Relaxed structures from a DFT study of the reaction B-N + H2O → B-OH + H-N of one molecule with one B-N bond in amorphous SiBCN with 8% H (modelled as Si28B24N54C8H10)

They can include metastable forms, forms that only their symmetry keeps from distorting, and reference structures, such as a clean host or a free molecule. Many lattices were held, and may come from another functional. Learned potentials proposed many of the starting structures, and made any amorphous part.

A cell of the film after the reaction (24 B, 8 C, 12 H, 54 N, 1 O and 28 Si atoms), relaxed in r2SCAN+rVV10:
127
Lattice="10.8707 -0.2289 -0.0519 -0.2231 10.5665 0.1916 -0.0563 0.1841 11.2328" pbc="T T T"
H 8.968 4.278 0.126
H 7.177 0.126 0.233
Si 5.12 7.156 0.342
N 10.849 0.061 0.378
N 2.26 1.117 0.641
N 3.292 4.426 0.584
H 2.499 3.812 0.72
Si 8.496 2.143 0.815
N 9.247 3.67 0.897
N 6.788 7.349 0.928
B 0.88 1.275 1.015
N 8.768 8.919 1.066
B 9.399 10.254 1.204
Si 5.687 3.012 1.538
N 4.011 6.972 1.542
N 9.017 0.765 1.727
N 6.978 1.966 1.687
N 4.205 10.174 1.687
Si 4.002 5.257 1.94
Si 3.292 0.866 1.978
N 0.626 2.138 2.12
B 9.335 4.259 2.228
Si 7.131 5.958 2.19
Si 7.617 8.443 2.315
C 5.8 4.65 2.432
N 4.336 2.213 2.515
N 8.716 5.477 2.574
Si 7.637 0.83 2.769
N 6.792 9.799 2.874
Si 3.253 7.359 3.01
B 0.473 3.139 3.148
H 0.934 7.658 3.104
Si 5.097 9.705 3.106
B 0.648 1.063 3.158
N 2.902 5.672 3.188
N 10.048 3.529 3.263
N 1.795 8.155 3.335
C 2.082 0.494 3.428
H 1.983 5.335 3.423
C 7.341 7.189 3.594
N 4.549 8.241 3.784
N 10.462 0.814 4.085
B 8.495 6.106 4.11
N 5.286 0.269 4.171
N 7.911 1.748 4.212
Si 4.754 1.857 4.206
Si 9.511 2.307 4.328
B 2.332 1.811 4.359
Si 6.213 4.519 4.416
C 1.426 3.014 4.452
Si 1.611 9.413 4.462
Si 5.816 7.395 4.595
N 5.183 5.83 4.86
H 10.366 5.85 4.95
N 9.706 6.632 4.867
N 7.802 4.997 4.979
N -0.005 9.429 5.114
B 1.984 4.274 5.201
B 0.102 0.254 5.267
N 3.421 1.715 5.307
C 5.789 2.898 5.284
H 5.161 10.362 5.265
B 7.102 2.005 5.417
O 1.061 5.277 5.361
B 3.978 5.735 5.618
B 0.603 2.405 5.749
N 3.312 4.43 5.66
N 10.144 2.714 5.879
H 1.337 6.057 5.875
Si 10.163 7.896 5.916
N 2.567 9.352 5.906
N 6.103 8.043 6.216
Si 2.862 0.422 6.295
C 0.972 1.012 6.44
B 7.953 5.132 6.443
Si 4.4 3.466 6.523
N 7.732 1.417 6.597
B 7.501 7.696 6.585
C 3.686 6.756 6.735
N 8.66 8.577 6.706
B 5.042 7.49 7.03
N 0.681 7.578 6.983
Si 2.403 8.021 7.034
Si 9.078 2.495 7.142
N 7.676 6.382 7.204
N 8.146 3.947 7.31
N 5.284 4.696 7.451
N 3.942 0.212 7.632
H 0.462 6.8 7.612
B 7.204 1.127 7.9
N 3.592 2.789 7.939
B 4.315 5.744 8.055
Si 0.349 0.705 8.194
Si 6.653 3.978 8.177
Si 8.591 9.254 8.323
N 9.938 1.699 8.51
N 5.203 7.145 8.506
N 8.003 0.145 8.636
Si 4.576 1.526 8.557
N 2.941 8.596 8.636
C 6.294 2.161 8.653
B 2.75 10.059 8.719
Si 6.998 6.662 8.79
N 10.19 9.576 8.767
B 2.979 3.7 8.902
H -0.047 9.018 8.941
N 1.838 0.297 9.106
N 3.414 5.075 9.169
B 4.199 8.13 9.212
B 8.775 1.227 9.319
N 7.004 5.1 9.521
N 7.795 8.084 9.462
N 2.078 2.994 9.773
B 6.73 2.433 10.135
N 4.206 0.919 10.157
Si 2.526 1.385 10.235
N 8.092 1.993 10.394
H 1.542 3.541 10.437
B 6.03 4.779 10.532
N 4.563 8.594 10.524
B 3.753 5.153 10.577
N 5.066 5.792 10.914
N 5.93 3.409 11.001
Si 7.501 8.741 11.056
N 6.422 10.099 11.215
Si 4.719 10.197 11.252
H 0.15 10.354 11.253

A cell of the film with the gas or its products, at a minimum along the reaction's path (24 B, 8 C, 12 H, 54 N, 1 O and 28 Si atoms), relaxed in r2SCAN+rVV10:
127
Lattice="10.8446 0.0363 -0.2325 0.0377 11.1321 0.0623 -0.2344 0.0622 10.9848" pbc="T T T"
N 6.235 0.502 0.036
N 4.566 4.112 0.072
N 8.007 6.891 0.146
H 8.735 0.999 0.15
B 2.214 7.245 0.294
N 4.053 1.301 0.363
Si 3.377 2.864 0.354
N 8.365 1.866 0.529
C 7.323 4.101 0.52
N 3.619 7.725 0.488
H 0.203 7.701 0.75
B 5.795 4.604 0.828
N 1.15 8.056 0.891
C 1.29 11.111 0.997
B 6.216 9.065 1.271
Si 5.235 0.415 1.425
N 5.722 5.77 1.712
Si 7.252 6.732 1.653
N 5.075 9.848 1.733
Si 1.194 9.485 1.912
N 2.598 2.651 1.968
B 8.068 4.307 1.972
Si 1.55 1.302 2.077
Si 7.753 1.687 2.143
Si 3.927 8.563 2.063
N 6.948 8.316 2.264
N 8.208 5.652 2.53
N 8.57 0.276 2.554
N 6.087 1.238 2.626
H 2.696 5.202 2.771
N 2.645 9.37 2.806
N 10.807 9.711 2.848
N 8.357 3.18 2.866
H 8.011 10.655 2.946
Si 10.103 0.121 3.212
Si 4.857 5.771 3.201
N 0.333 1.484 3.265
N 3.485 4.772 3.253
N 4.368 7.411 3.331
Si 3.252 3.115 3.564
B 6.682 8.36 3.696
Si 7.631 5.788 4.126
Si 5.333 0.93 4.2
B 2.79 9.998 4.161
C 3.601 0.149 4.438
B 0.621 2.342 4.428
N 6.009 5.135 4.391
N 4.679 2.596 4.454
N 7.366 7.419 4.506
N 5.672 9.069 4.498
Si 8.736 3.346 4.581
B 4.604 8.119 4.601
N 2.012 2.658 4.708
Si 0.04 9.268 4.808
H 10.356 7.016 4.878
N 8.873 5.035 4.978
C 9.983 10.896 5.031
N 10.379 2.753 5.193
N 10.053 7.94 5.173
N 7.266 2.842 5.312
Si 5.749 3.688 5.295
C 1.792 9.137 5.274
N 6.701 11.144 5.262
H 6.94 7.423 5.434
B 6.062 9.88 5.613
Si 2.755 1.335 5.711
H 2.536 4.1 5.668
N 3.927 7.901 5.838
Si 8.382 10.87 5.833
B 2.48 7.904 5.998
H 7.323 2.187 6.078
B 9.021 7.971 6.155
N 1.37 0.408 6.288
Si 10.535 1.02 6.305
N 2.804 4.897 6.253
B 8.858 5.361 6.381
B 2 10.198 6.377
N 8.449 9.264 6.58
N 5.047 3.844 6.925
N 8.66 6.697 6.863
N 8.826 0.948 6.955
Si 10.642 3.621 6.976
B 1.792 5.634 6.975
N 5.871 9.423 7.031
N 9.061 4.152 7.211
B 3.847 4.654 7.213
N 2.085 7.056 7.199
Si 4.323 8.803 7.275
N 3.08 10 7.312
H 5.681 0.648 7.509
C 3.377 1.832 7.497
B 4.875 2.479 7.453
N 6.022 1.604 7.613
N 0.81 4.904 7.835
N 0.288 2.147 7.87
Si 7.403 9.321 7.894
Si 7.67 1.333 8.207
B 3.172 6.809 8.207
Si 3.275 0.144 8.304
B 8.425 6.717 8.327
H 10.637 6.285 8.381
B 8.332 4.08 8.463
Si 1.809 2.086 8.636
C 3.471 5.3 8.667
N 4.029 7.873 8.676
H 10.416 7.796 8.775
N 8.002 5.39 8.931
O 10.07 6.901 8.934
N 7.738 7.954 8.872
N 7.482 10.774 8.889
N 7.974 2.821 9.171
N 1.886 0.461 9.331
Si 1.869 4.843 9.37
N 4.614 11.006 9.356
B 4.415 5.098 9.909
Si 6.165 10.481 9.935
N 1.975 3.203 9.991
N 5.473 6.076 10.046
B 7.327 7.985 10.237
Si 7.123 5.587 10.331
Si 4.705 7.657 10.251
B 4.71 0.797 10.378
B 1.517 0.212 10.601
B 7.69 2.933 10.644
N 1.508 6.051 10.598
C 6.116 8.835 10.703
H 0.516 5.973 10.833

A cell of the film with the gas or its products, at a minimum along the reaction's path (24 B, 8 C, 12 H, 54 N, 1 O and 28 Si atoms), relaxed in r2SCAN+rVV10:
127
Lattice="10.8446 0.0363 -0.2325 0.0377 11.1321 0.0623 -0.2344 0.0622 10.9848" pbc="T T T"
N 6.192 0.445 0.068
N 4.509 4.075 0.104
H 8.701 0.951 0.185
N 7.963 6.832 0.162
B 2.13 7.228 0.26
N 4.016 1.267 0.387
Si 3.319 2.825 0.372
C 7.277 4.048 0.547
N 3.549 7.662 0.5
N 8.32 1.815 0.56
H 0.131 7.702 0.759
B 5.743 4.558 0.856
N 1.083 8.052 0.874
C 1.238 11.08 1.023
B 6.167 9.01 1.294
Si 5.187 0.363 1.454
N 5.687 5.724 1.74
Si 7.217 6.682 1.679
N 5.024 9.791 1.752
Si 1.146 9.454 1.934
N 2.55 2.611 1.992
B 8.028 4.258 2.001
Si 1.498 1.268 2.104
Si 3.872 8.504 2.081
Si 7.712 1.637 2.176
N 6.913 8.269 2.282
N 8.535 0.233 2.595
N 8.177 5.604 2.557
N 6.048 1.182 2.652
H 2.671 5.152 2.792
N 2.597 9.318 2.822
N 8.318 3.135 2.895
N 10.766 9.663 2.882
H 7.977 10.602 2.965
Si 4.826 5.724 3.233
Si 10.067 0.073 3.254
N 0.292 1.438 3.301
N 3.46 4.719 3.27
N 4.332 7.365 3.354
Si 3.219 3.064 3.589
B 6.664 8.316 3.719
Si 5.295 0.88 4.228
Si 7.609 5.747 4.157
B 2.753 9.947 4.183
N 5.986 5.093 4.422
C 3.567 0.098 4.457
B 0.586 2.294 4.464
N 4.651 2.551 4.478
N 7.359 7.379 4.522
N 5.655 9.019 4.523
Si 8.709 3.302 4.611
B 4.583 8.075 4.622
N 1.98 2.604 4.737
Si 0.014 9.218 4.845
N 8.848 4.997 5.023
H 10.366 6.966 4.97
C 9.951 10.839 5.07
N 10.347 2.717 5.217
N 10.044 7.892 5.237
N 7.243 2.798 5.343
Si 5.724 3.639 5.321
C 1.77 9.088 5.293
N 6.66 11.104 5.289
H 6.958 7.411 5.459
B 6.031 9.835 5.641
Si 2.717 1.277 5.738
H 2.575 4.044 5.682
N 3.908 7.858 5.858
Si 8.341 10.818 5.856
B 2.461 7.85 6.002
H 7.304 2.143 6.11
N 2.838 4.868 6.229
B 9.042 7.946 6.242
N 1.341 0.348 6.32
Si 10.505 0.926 6.368
B 8.873 5.309 6.425
B 1.962 10.136 6.419
N 8.383 9.21 6.587
B 1.787 5.555 6.944
N 8.688 6.653 6.94
N 8.784 0.889 6.984
Si 10.621 3.539 6.97
N 5.037 3.793 6.959
N 5.832 9.387 7.063
N 9.047 4.1 7.248
B 3.841 4.61 7.231
N 2.058 6.987 7.193
Si 4.288 8.76 7.3
N 3.051 9.952 7.341
H 5.647 0.594 7.546
C 3.344 1.788 7.519
B 4.848 2.427 7.483
N 5.991 1.549 7.653
N 0.835 4.772 7.768
N 0.236 2.067 7.903
Si 7.368 9.281 7.917
H 0.764 8.08 8.081
Si 7.639 1.273 8.241
B 3.146 6.745 8.213
Si 3.234 0.101 8.33
B 8.133 6.627 8.262
O 0.16 8.781 8.42
B 8.303 4.019 8.479
Si 1.767 2.05 8.658
C 3.432 5.243 8.681
N 3.986 7.816 8.692
N 7.918 5.339 8.934
N 7.648 7.871 8.873
N 7.449 10.714 8.931
N 7.949 2.771 9.201
Si 1.785 4.813 9.325
N 1.86 0.432 9.367
H 0.388 8.881 9.355
N 4.574 10.96 9.384
B 4.358 5.046 9.932
N 1.92 3.181 10.007
Si 6.118 10.426 9.964
N 5.422 6.023 10.071
Si 4.645 7.601 10.273
B 7.262 7.916 10.256
B 4.67 0.752 10.406
Si 7.063 5.527 10.363
N 1.38 6.109 10.466
B 1.476 0.183 10.63
H 0.361 6.121 10.571
B 7.651 2.881 10.673
C 6.063 8.775 10.727

A cell of the film with the gas or its products, at a minimum along the reaction's path (24 B, 8 C, 12 H, 54 N, 1 O and 28 Si atoms), relaxed in r2SCAN+rVV10:
127
Lattice="10.8446 0.0363 -0.2325 0.0377 11.1321 0.0623 -0.2344 0.0622 10.9848" pbc="T T T"
N 6.236 0.5 0.045
N 4.552 4.112 0.072
H 8.747 0.997 0.184
N 7.978 6.883 0.172
Si 3.363 2.864 0.338
B 2.2 7.248 0.258
N 4.052 1.302 0.361
C 7.311 4.091 0.547
N 3.613 7.712 0.49
N 8.373 1.863 0.562
B 5.78 4.604 0.831
H 0.2 7.693 0.752
N 1.143 8.068 0.872
C 1.256 11.127 0.972
B 6.216 9.053 1.302
Si 5.227 0.411 1.429
N 5.707 5.766 1.724
Si 7.237 6.721 1.674
N 5.078 9.844 1.751
Si 1.193 9.497 1.886
Si 1.493 1.33 2.036
N 2.574 2.648 1.952
B 8.048 4.306 2.003
Si 3.917 8.558 2.056
Si 7.739 1.687 2.163
N 6.949 8.301 2.304
N 8.547 0.274 2.586
N 6.074 1.239 2.633
N 8.188 5.651 2.575
H 2.692 5.17 2.696
N 2.642 9.389 2.785
N 8.339 3.181 2.896
H 7.985 10.669 3.009
N -0.029 9.7 3.066
Si 10.092 0.131 3.214
N 3.464 4.761 3.222
Si 4.827 5.769 3.2
N 0.307 1.5 3.253
N 4.355 7.414 3.335
Si 3.233 3.106 3.551
B 6.696 8.354 3.737
B 2.802 9.999 4.149
Si 5.323 0.927 4.204
Si 7.585 5.79 4.159
C 3.614 0.14 4.444
B 0.608 2.347 4.424
N 5.974 5.136 4.406
N 4.66 2.596 4.454
N 5.676 9.074 4.501
Si 8.711 3.325 4.61
N 7.372 7.418 4.588
B 4.607 8.123 4.599
N 2.002 2.643 4.704
H 10.381 7.043 4.833
Si 0.075 9.293 4.778
C 9.99 10.893 5.036
N 8.79 5.029 5.056
N 10.071 7.968 5.117
N 10.373 2.773 5.188
N 7.244 2.818 5.326
Si 5.732 3.678 5.298
C 1.816 9.128 5.26
N 6.71 11.135 5.273
H 6.886 7.435 5.488
B 6.064 9.878 5.625
Si 2.763 1.326 5.705
H 2.629 4.08 5.658
N 3.947 7.899 5.839
Si 8.386 10.871 5.841
B 2.5 7.887 5.987
H 7.275 2.181 6.111
N 2.898 4.907 6.195
B 9.117 8.034 6.157
N 1.386 0.387 6.281
Si 10.553 0.983 6.328
B 8.908 5.295 6.434
B 2.026 10.182 6.37
N 8.473 9.25 6.599
N 5.081 3.826 6.94
B 1.853 5.597 6.914
N 8.838 0.93 6.971
Si 10.687 3.58 6.951
N 9.065 6.705 7
N 5.893 9.403 7.036
B 3.892 4.651 7.209
H 10.087 6.613 7.207
N 2.102 7.026 7.166
N 9.112 4.118 7.252
Si 4.338 8.787 7.283
N 3.1 9.988 7.31
H 5.699 0.63 7.529
C 3.392 1.823 7.489
B 4.894 2.462 7.462
N 6.039 1.587 7.63
N 0.889 4.821 7.735
N 0.299 2.104 7.865
Si 7.416 9.297 7.918
Si 7.685 1.317 8.232
B 3.174 6.792 8.196
Si 3.287 0.136 8.3
B 8.38 4.067 8.515
Si 1.826 2.087 8.627
C 3.486 5.282 8.646
B 8.659 6.744 8.579
N 4.029 7.858 8.678
N 7.715 7.933 8.889
N 7.491 10.757 8.907
N 8.054 5.371 8.978
N 7.988 2.804 9.2
N 1.901 0.458 9.323
Si 1.851 4.861 9.318
O 9.928 6.944 9.273
H 10.199 7.873 9.253
N 4.624 11.002 9.359
B 4.41 5.086 9.901
N 1.972 3.214 9.971
Si 6.167 10.469 9.953
N 5.473 6.059 10.051
Si 7.123 5.574 10.347
Si 4.699 7.642 10.259
B 7.304 7.975 10.254
B 4.714 0.795 10.38
H 0.457 6.215 10.44
N 1.485 6.116 10.489
B 1.508 0.216 10.583
B 7.693 2.925 10.673
C 6.102 8.827 10.73

A cell of the film after the reaction (24 B, 8 C, 12 H, 54 N, 1 O and 28 Si atoms), relaxed in r2SCAN+rVV10:
127
Lattice="10.8446 0.0363 -0.2325 0.0377 11.1321 0.0623 -0.2344 0.0622 10.9848" pbc="T T T"
N 6.233 0.5 0.063
N 4.567 4.116 0.09
H 8.746 0.992 0.171
N 8.015 6.897 0.182
B 2.2 7.259 0.257
N 4.053 1.306 0.381
Si 3.372 2.869 0.361
C 7.329 4.097 0.544
N 3.62 7.697 0.5
N 8.368 1.855 0.553
H 0.203 7.798 0.588
B 5.801 4.614 0.836
N 1.146 8.073 0.868
C 1.265 11.107 1.006
B 6.209 9.066 1.285
Si 5.225 0.41 1.446
N 5.731 5.775 1.732
Si 7.259 6.735 1.674
N 5.065 9.842 1.75
Si 1.181 9.469 1.916
N 2.585 2.646 1.977
B 8.07 4.301 1.988
Si 1.527 1.305 2.072
Si 3.916 8.55 2.065
Si 7.753 1.673 2.162
N 6.958 8.327 2.278
N 8.576 0.271 2.591
N 6.09 1.222 2.648
N 8.215 5.646 2.554
H 2.707 5.179 2.742
N 2.635 9.36 2.809
N 8.358 3.172 2.882
N 10.803 9.685 2.879
H 8.016 10.636 2.949
Si 10.109 0.1 3.242
N 3.49 4.759 3.242
Si 4.851 5.771 3.211
N 0.334 1.466 3.285
N 4.375 7.415 3.347
Si 3.251 3.104 3.57
B 6.696 8.373 3.7
Si 7.613 5.777 4.13
Si 5.33 0.914 4.217
B 2.792 9.983 4.168
B 0.627 2.328 4.442
N 6.003 5.133 4.415
C 3.608 0.132 4.452
N 4.682 2.588 4.464
N 7.375 7.417 4.517
N 5.694 9.073 4.515
Si 8.74 3.319 4.588
B 4.619 8.129 4.611
N 2.018 2.641 4.723
Si 0.055 9.246 4.84
H 10.309 6.988 4.905
N 8.838 5.021 5.018
C 9.991 10.872 5.064
N 10.387 2.76 5.197
N 7.277 2.832 5.332
Si 5.754 3.671 5.305
N 10.07 7.912 5.251
C 1.808 9.117 5.289
N 6.702 11.146 5.293
H 6.845 7.441 5.385
B 6.077 9.875 5.644
Si 2.764 1.318 5.725
H 2.634 4.07 5.676
N 3.956 7.909 5.85
Si 8.38 10.877 5.855
B 2.507 7.885 6.008
H 7.323 2.18 6.103
N 2.902 4.899 6.212
B 9.005 8.011 6.169
N 1.384 0.385 6.303
Si 10.552 0.983 6.346
B 8.843 5.284 6.404
B 2.018 10.177 6.396
N 8.435 9.267 6.601
N 5.094 3.83 6.945
B 1.863 5.597 6.929
H 7.465 6.71 6.894
N 8.495 6.691 6.893
N 8.835 0.944 6.978
Si 10.692 3.594 6.95
N 5.894 9.406 7.061
N 9.121 4.156 7.249
B 3.902 4.649 7.221
N 2.126 7.018 7.184
Si 4.339 8.796 7.301
N 3.096 9.99 7.333
C 3.391 1.826 7.506
B 4.897 2.467 7.473
H 5.701 0.639 7.556
N 6.04 1.596 7.645
N 0.897 4.831 7.758
N 0.298 2.12 7.877
Si 7.427 9.324 7.952
Si 7.689 1.336 8.241
B 3.192 6.787 8.209
Si 3.28 0.14 8.322
H 10.682 6.605 8.269
B 8.406 4.092 8.529
B 8.68 6.778 8.495
Si 1.821 2.089 8.649
C 3.504 5.278 8.663
N 4.043 7.854 8.689
O 10.036 7.078 8.819
N 7.758 7.959 8.924
N 7.493 10.784 8.926
N 8.113 5.392 9.011
N 8.008 2.821 9.199
N 1.896 0.466 9.35
Si 1.869 4.856 9.334
N 4.621 11.01 9.374
B 4.432 5.084 9.915
N 1.98 3.217 9.993
Si 6.166 10.48 9.962
N 5.499 6.058 10.058
Si 4.712 7.638 10.267
B 7.334 7.992 10.271
B 4.712 0.799 10.398
Si 7.158 5.59 10.355
N 1.472 6.131 10.476
H 0.447 6.222 10.474
B 1.5 0.203 10.609
B 7.705 2.931 10.672
C 6.108 8.831 10.725
